Relaxed structures from a DFT study of O3 adsorbed on α-cristobalite SiO2(101) with 4.9 F per nm²

They can include metastable forms and reference structures, such as a clean host or a free molecule. Learned potentials proposed many of the starting structures, and made any amorphous part.

A slab (F8H8O59Si32), relaxed in r2SCAN+rVV10 with the first 40 atoms held:
107
Lattice="12.8567 0 0 -2.0524 12.6918 0 0 0 25" pbc="T T F"
H 7.08 2.814 5
H 3.353 5.987 5
H -0.375 9.16 5
H 8.755 12.333 5
H 1.73 0.184 5.474
H 10.859 3.357 5.474
H 7.132 6.53 5.474
H 3.405 9.703 5.474
O 5.86 1.102 6.332
O 2.133 4.275 6.332
O 11.262 7.448 6.332
O 7.535 10.621 6.332
Si 6.589 2.542 6.355
Si 2.862 5.715 6.355
Si -0.866 8.888 6.355
Si 8.264 12.061 6.355
Si 2.254 0.294 6.843
O 9.267 0.518 6.773
Si 11.383 3.467 6.843
O 5.539 3.691 6.773
Si 7.656 6.64 6.843
O 1.812 6.864 6.773
Si 3.929 9.813 6.843
O 10.941 10.037 6.773
O 0 2.816 6.898
O 9.129 5.989 6.898
O 5.402 9.162 6.898
O 1.675 12.335 6.898
Si 5.232 0.017 7.345
O 2.383 1.84 7.29
Si 1.505 3.19 7.345
O 11.512 5.013 7.29
Si 10.634 6.363 7.345
O 7.785 8.186 7.29
Si 6.907 9.536 7.345
O 4.058 11.358 7.29
O 7.806 2.577 7.414
O 4.078 5.75 7.414
O 0.351 8.923 7.414
O 9.48 12.096 7.414
Si 9.104 1.718 7.846
Si 5.376 4.892 7.845
Si 1.649 8.064 7.845
Si 10.778 11.237 7.845
O 10.408 2.673 7.866
O 6.68 5.847 7.865
O 2.953 9.019 7.866
O -0.774 12.192 7.866
O 5.265 0.646 8.834
O 1.537 3.817 8.835
O 10.669 6.996 8.831
O 6.936 10.165 8.834
O 8.902 1.122 9.33
O 5.172 4.301 9.33
O 1.446 7.471 9.331
O 10.578 10.642 9.33
Si 4.716 0.353 10.322
O 0.249 2.095 10.314
Si 0.988 3.532 10.325
O 9.407 5.261 10.31
Si 10.125 6.707 10.322
O 5.653 8.44 10.314
Si 6.387 9.879 10.324
O 1.931 11.606 10.305
O 3.657 1.496 10.742
O -0.058 4.684 10.746
O 9.07 7.851 10.742
O 5.337 11.027 10.745
Si 9.515 1.264 10.82
O 7.277 3.806 10.847
Si 5.8 4.445 10.815
Si 2.063 7.614 10.82
Si -1.666 10.787 10.819
O 10.988 0.607 10.878
O 3.534 6.956 10.878
O -0.193 10.129 10.881
O 9.659 2.813 11.249
O 5.928 5.995 11.248
O 2.204 9.164 11.248
O -1.523 12.339 11.244
Si 12.493 0.982 11.304
Si 8.778 4.157 11.303
Si 5.039 7.33 11.306
Si 1.315 10.501 11.303
O 5.928 0.397 11.384
O 2.205 3.565 11.384
O 11.343 6.756 11.379
O 7.606 9.915 11.381
O 8.541 0.477 11.829
Si 3.51 2.715 11.788
O 4.82 3.645 11.812
Si -0.218 5.897 11.799
O 1.089 6.832 11.835
Si 8.908 9.065 11.796
O 10.212 10.006 11.829
Si 5.179 12.239 11.803
F 12.524 1.553 12.768
F 8.834 4.742 12.761
F 5.066 7.904 12.769
F 1.348 11.083 12.763
F 3.327 2.151 13.24
F -0.433 5.319 13.239
F 8.7 8.486 13.237
F 4.968 11.657 13.242
O 7.049 2.435 13.603
O 6.299 4.385 14.13
O 6.488 3.187 14.448

A slab (F8H8O59Si32), relaxed in r2SCAN+rVV10 with the first 40 atoms held:
107
Lattice="12.8567 0 0 -2.0524 12.6918 0 0 0 25" pbc="T T F"
H 7.08 2.814 5
H 3.353 5.987 5
H -0.375 9.16 5
H 8.755 12.333 5
H 1.73 0.184 5.474
H 10.859 3.357 5.474
H 7.132 6.53 5.474
H 3.405 9.703 5.474
O 5.86 1.102 6.332
O 2.133 4.275 6.332
O 11.262 7.448 6.332
O 7.535 10.621 6.332
Si 6.589 2.542 6.355
Si 2.862 5.715 6.355
Si -0.866 8.888 6.355
Si 8.264 12.061 6.355
Si 2.254 0.294 6.843
O 9.267 0.518 6.773
Si 11.383 3.467 6.843
O 5.539 3.691 6.773
Si 7.656 6.64 6.843
O 1.812 6.864 6.773
Si 3.929 9.813 6.843
O 10.941 10.037 6.773
O 0 2.816 6.898
O 9.129 5.989 6.898
O 5.402 9.162 6.898
O 1.675 12.335 6.898
Si 5.232 0.017 7.345
O 2.383 1.84 7.29
Si 1.505 3.19 7.345
O 11.512 5.013 7.29
Si 10.634 6.363 7.345
O 7.785 8.186 7.29
Si 6.907 9.536 7.345
O 4.058 11.358 7.29
O 7.806 2.577 7.414
O 4.078 5.75 7.414
O 0.351 8.923 7.414
O 9.48 12.096 7.414
Si 9.104 1.719 7.845
Si 5.376 4.891 7.845
Si 1.649 8.064 7.845
Si 10.778 11.237 7.846
O 10.408 2.674 7.866
O 6.68 5.846 7.866
O 2.953 9.019 7.866
O -0.774 12.191 7.865
O 5.265 0.643 8.835
O 1.54 3.823 8.832
O 10.663 6.992 8.834
O 6.939 10.165 8.834
O 8.899 1.128 9.33
O 5.173 4.297 9.331
O 1.448 7.468 9.329
O 10.576 10.642 9.33
Si 4.713 0.358 10.324
O 0.274 2.087 10.308
Si 0.994 3.532 10.321
O 9.377 5.268 10.313
Si 10.114 6.707 10.324
O 5.656 8.434 10.306
Si 6.39 9.873 10.321
O 1.923 11.613 10.313
O 3.668 1.511 10.744
O -0.061 4.678 10.742
O 9.063 7.855 10.746
O 5.332 11.016 10.741
Si 9.526 1.274 10.815
Si 5.789 4.441 10.82
Si 2.061 7.613 10.819
Si -1.668 10.784 10.82
O 11.002 0.632 10.851
O 7.26 3.783 10.879
O 3.533 6.956 10.881
O -0.195 10.126 10.878
O 9.656 2.823 11.248
O 5.93 5.992 11.246
O 2.203 9.165 11.243
O -1.524 12.333 11.249
Si 12.505 0.984 11.303
Si 8.765 4.158 11.306
Si 5.041 7.328 11.303
Si 1.31 10.5 11.303
O 5.929 0.39 11.386
O 2.211 3.58 11.38
O 11.332 6.741 11.381
O 7.603 9.916 11.384
O 8.544 0.476 11.812
Si 3.507 2.724 11.799
O 4.814 3.659 11.834
Si -0.222 5.891 11.796
O 1.081 6.832 11.829
Si 8.906 9.066 11.804
O 10.215 9.996 11.829
Si 5.184 12.234 11.788
F 12.563 1.573 12.761
F 8.794 4.733 12.769
F 5.073 7.908 12.764
F 1.342 11.072 12.768
F 3.294 2.143 13.238
F -0.43 5.312 13.237
F 8.694 8.485 13.242
F 5.004 11.669 13.24
O 8.694 11.94 13.589
O 10.001 1.194 14.139
O 8.114 12.679 14.433

A slab (F8H8O59Si32), relaxed in r2SCAN+rVV10 with the first 40 atoms held:
107
Lattice="12.8567 0 0 -2.0524 12.6918 0 0 0 25" pbc="T T F"
H 7.08 2.814 5
H 3.353 5.987 5
H -0.375 9.16 5
H 8.755 12.333 5
H 1.73 0.184 5.474
H 10.859 3.357 5.474
H 7.132 6.53 5.474
H 3.405 9.703 5.474
O 5.86 1.102 6.332
O 2.133 4.275 6.332
O 11.262 7.448 6.332
O 7.535 10.621 6.332
Si 6.589 2.542 6.355
Si 2.862 5.715 6.355
Si -0.866 8.888 6.355
Si 8.264 12.061 6.355
Si 2.254 0.294 6.843
O 9.267 0.518 6.773
Si 11.383 3.467 6.843
O 5.539 3.691 6.773
Si 7.656 6.64 6.843
O 1.812 6.864 6.773
Si 3.929 9.813 6.843
O 10.941 10.037 6.773
O 0 2.816 6.898
O 9.129 5.989 6.898
O 5.402 9.162 6.898
O 1.675 12.335 6.898
Si 5.232 0.017 7.345
O 2.383 1.84 7.29
Si 1.505 3.19 7.345
O 11.512 5.013 7.29
Si 10.634 6.363 7.345
O 7.785 8.186 7.29
Si 6.907 9.536 7.345
O 4.058 11.358 7.29
O 7.806 2.577 7.414
O 4.078 5.75 7.414
O 0.351 8.923 7.414
O 9.48 12.096 7.414
Si 9.104 1.718 7.845
Si 5.376 4.891 7.845
Si 1.649 8.064 7.845
Si 10.778 11.238 7.845
O 10.408 2.673 7.866
O 6.68 5.846 7.865
O 2.953 9.019 7.865
O -0.774 12.192 7.865
O 5.263 0.649 8.832
O 1.539 3.821 8.833
O 10.667 6.992 8.833
O 6.935 10.168 8.833
O 8.904 1.115 9.326
O 5.17 4.3 9.331
O 1.449 7.47 9.331
O 10.58 10.645 9.331
Si 4.719 0.37 10.323
O 0.264 2.106 10.327
Si 0.998 3.544 10.327
O 9.388 5.274 10.324
Si 10.121 6.712 10.325
O 5.659 8.441 10.312
Si 6.39 9.88 10.324
O 1.929 11.624 10.321
O 3.673 1.521 10.745
O -0.05 4.697 10.742
O 9.074 7.867 10.74
Si 9.528 1.269 10.811
Si 5.796 4.446 10.816
Si 2.066 7.621 10.819
Si -1.66 10.794 10.819
O 5.333 11.021 10.752
O 11.002 0.615 10.868
O 7.269 3.795 10.856
O 3.537 6.96 10.88
O -0.189 10.134 10.881
O 9.668 2.823 11.216
O 5.936 5.997 11.244
O 2.212 9.174 11.236
O -1.513 12.345 11.242
Si 12.504 0.989 11.307
Si 8.771 4.153 11.304
Si 5.044 7.332 11.304
Si 1.317 10.507 11.306
O 5.944 0.411 11.373
O 2.218 3.589 11.381
O 11.341 6.758 11.381
O 7.608 9.925 11.381
O 8.562 0.468 11.82
Si 3.517 2.733 11.801
O 4.824 3.667 11.835
Si -0.215 5.907 11.799
O 1.088 6.847 11.836
Si 8.912 9.077 11.796
O 10.215 10.018 11.833
Si 5.187 12.247 11.792
F 12.522 1.55 12.776
F 8.805 4.727 12.769
F 5.075 7.907 12.767
F 1.349 11.072 12.773
F 3.3 2.154 13.24
F -0.428 5.325 13.238
F 8.702 8.496 13.236
F 4.981 11.697 13.246
O 7.255 2.344 13.607
O 9.288 2.075 14.273
O 8.061 2.013 14.521

A slab (F8H8O59Si32), relaxed in r2SCAN+rVV10 with the first 40 atoms held:
107
Lattice="12.8567 0 0 -2.0524 12.6918 0 0 0 25" pbc="T T F"
H 7.08 2.814 5
H 3.353 5.987 5
H -0.375 9.16 5
H 8.755 12.333 5
H 1.73 0.184 5.474
H 10.859 3.357 5.474
H 7.132 6.53 5.474
H 3.405 9.703 5.474
O 5.86 1.102 6.332
O 2.133 4.275 6.332
O 11.262 7.448 6.332
O 7.535 10.621 6.332
Si 6.589 2.542 6.355
Si 2.862 5.715 6.355
Si -0.866 8.888 6.355
Si 8.264 12.061 6.355
Si 2.254 0.294 6.843
O 9.267 0.518 6.773
Si 11.383 3.467 6.843
O 5.539 3.691 6.773
Si 7.656 6.64 6.843
O 1.812 6.864 6.773
Si 3.929 9.813 6.843
O 10.941 10.037 6.773
O 0 2.816 6.898
O 9.129 5.989 6.898
O 5.402 9.162 6.898
O 1.675 12.335 6.898
Si 5.232 0.017 7.345
O 2.383 1.84 7.29
Si 1.505 3.19 7.345
O 11.512 5.013 7.29
Si 10.634 6.363 7.345
O 7.785 8.186 7.29
Si 6.907 9.536 7.345
O 4.058 11.358 7.29
O 7.806 2.577 7.414
O 4.078 5.75 7.414
O 0.351 8.923 7.414
O 9.48 12.096 7.414
Si 9.104 1.718 7.845
Si 5.376 4.891 7.845
Si 1.649 8.064 7.844
Si 10.778 11.238 7.845
O 10.408 2.674 7.865
O 6.68 5.847 7.865
O 2.953 9.019 7.866
O -0.774 12.192 7.865
O 5.266 0.649 8.831
O 1.539 3.82 8.832
O 10.669 6.995 8.832
O 6.923 10.17 8.831
O 8.907 1.123 9.33
O 5.178 4.294 9.329
O 1.444 7.469 9.328
O 10.58 10.644 9.33
Si 4.719 0.371 10.322
O 0.25 2.107 10.317
Si 0.99 3.542 10.323
O 9.378 5.284 10.314
Si 10.121 6.718 10.323
O 5.644 8.456 10.327
Si 6.389 9.889 10.326
O 1.932 11.624 10.317
O 3.67 1.524 10.735
O -0.055 4.697 10.736
O 9.081 7.874 10.742
Si 9.525 1.28 10.816
Si 5.794 4.447 10.816
Si 2.065 7.617 10.814
Si -1.657 10.796 10.817
O 5.349 11.044 10.761
O 10.994 0.616 10.881
O 7.266 3.788 10.879
O 3.534 6.953 10.868
O -0.185 10.137 10.875
O 9.672 2.835 11.226
O 5.937 6.001 11.231
O 2.214 9.171 11.23
O -1.511 12.35 11.232
Si 12.5 0.989 11.306
Si 8.773 4.165 11.3
Si 5.037 7.33 11.304
Si 1.322 10.506 11.301
O 5.935 0.416 11.379
O 2.207 3.583 11.381
O 11.338 6.754 11.382
O 7.62 9.925 11.36
O 8.54 0.518 11.834
Si 3.51 2.732 11.795
O 4.814 3.672 11.831
Si -0.216 5.904 11.796
O 1.087 6.846 11.833
Si 8.918 9.087 11.797
O 10.225 10.023 11.835
Si 5.188 12.265 11.803
F 12.534 1.555 12.771
F 8.806 4.727 12.768
F 5.051 7.88 12.776
F 1.355 11.069 12.768
F 3.302 2.148 13.233
F -0.424 5.32 13.235
F 8.72 8.498 13.237
F 4.971 11.714 13.256
O 7.955 11.294 14.092
O 6.519 9.741 14.515
O 7.265 10.654 14.937
